Relaxed structures from a DFT study of the gas-phase insertion InCl3 + SiCl2 → In(SiCl3)Cl2

They can include metastable forms and fragments. Learned potentials proposed many of the starting structures.

A free molecule (5 Cl, 1 In and 1 Si atoms, singlet), relaxed in ωB97X-D3(BJ):
7
pbc="F F F"
In -0.95 0.968 0.19
Cl -2.089 2.04 -1.503
Cl -1.589 1.685 2.286
Cl 0.122 -2.575 0.56
Si 0.797 -0.805 -0.176
Cl 1.202 -1.022 -2.152
Cl 2.506 -0.29 0.796

The reactants' complex (5 Cl, 1 In and 1 Si atoms, singlet), relaxed in ωB97X-D3(BJ):
7
pbc="F F F"
In -0.558 1.034 0.06
Cl -0.926 2.749 1.531
Cl -1.395 0.969 -2.064
Cl -0.872 -1.109 1.238
Cl 0.67 -2.223 -1.424
Si 1.255 -1.836 0.529
Cl 1.827 0.416 0.129
